Relaxed crystal structures

ThZrO4 (C2/c), relaxed in HSE06:
{"group": "I2/a", "cell": {"a": 5.515, "b": 11.19, "c": 5.28, "beta": 95.45}, "sites": [["Th", "4e", 0.25, 0.1167, 0], ["Zr", "4e", 0.25, 0.6513, 0], ["O", "8f", 0.0075, 0.7245, 0.2338], ["O", "8f", 0.9141, 0.4648, 0.2532]]}

ThZrO4 (P2/c), relaxed in HSE06:
{"group": "P2/c", "cell": {"a": 5.327, "b": 5.555, "c": 5.5, "beta": 95.6}, "sites": [["Th", "2e", 0, 0.764, 0.25], ["Zr", "2f", 0.5, 0.2996, 0.25], ["O", "4g", 0.7374, 0.4526, 0.0139], ["O", "4g", 0.2455, 0.0679, 0.087]]}

Th2ZrO6 (Imm2), relaxed in HSE06:
{"group": "Imm2", "cell": {"a": 5.424, "b": 11.387, "c": 3.89}, "sites": [["Th", "4d", 0, 0.3358, 0], ["Zr", "2a", 0, 0, 0.0489], ["O", "4c", 0.2333, 0, 0.4885], ["O", "8e", 0.2416, 0.1579, 0.0015]]}

Th2ZrO6 (Cm), relaxed in HSE06:
{"group": "Cm", "cell": {"a": 6.75, "b": 3.859, "c": 9.246, "beta": 89.8}, "sites": [["Zr", "2a", 0, 0, 0], ["Th", "2a", 0.3615, 0, 0.3215], ["Th", "2a", 0.6941, 0, 0.6787], ["O", "2a", 0.3721, 0, 0.0674], ["O", "2a", 0.7014, 0, 0.9331], ["O", "2a", 0.0276, 0, 0.2305], ["O", "2a", 0.0259, 0, 0.7699], ["O", "2a", 0.3611, 0, 0.5899], ["O", "2a", 0.6937, 0, 0.4107]]}

LuZrTaO6 (Cm), relaxed in HSE06:
{"group": "Im", "cell": {"a": 11.523, "b": 3.419, "c": 5.377, "beta": 82.27}, "sites": [["Ta", "2a", 0, 0, 0], ["Lu", "2a", 0.3476, 0, 1.0581], ["Zr", "2a", 0.7014, 0, 1.0973], ["O", "2a", 0.512, 0, 0.6806], ["O", "2a", 0.5243, 0, 0.2207], ["O", "2a", 0.1972, 0, 0.3921], ["O", "2a", 0.8521, 0, 0.288], ["O", "2a", 0.1701, 0, 0.8873], ["O", "2a", 0.865, 0, 0.8196]]}

ThZrO4 (P21/m), relaxed in HSE06:
{"group": "P2_1/m", "cell": {"a": 6.123, "b": 3.705, "c": 6.636, "beta": 82.27}, "sites": [["Th", "2e", 0.2486, 0.25, 0.1043], ["Zr", "2e", 0.7434, 0.25, 0.4375], ["O", "2e", 0.3733, 0.25, 0.4532], ["O", "2e", 0.846, 0.25, 0.1299], ["O", "2e", 0.0554, 0.75, 0.3461], ["O", "2e", 0.4684, 0.75, 0.1523]]}

Th2ZrO6 (Fmm2), relaxed in HSE06:
{"group": "Fmm2", "cell": {"a": 5.434, "b": 16.336, "c": 5.443}, "sites": [["Th", "8c", 0, 0.1632, 0], ["Zr", "4a", 0, 0, 0.4625], ["O", "8b", 0.25, 0.25, 0.2481], ["O", "16e", 0.2422, 0.0768, 0.2575]]}
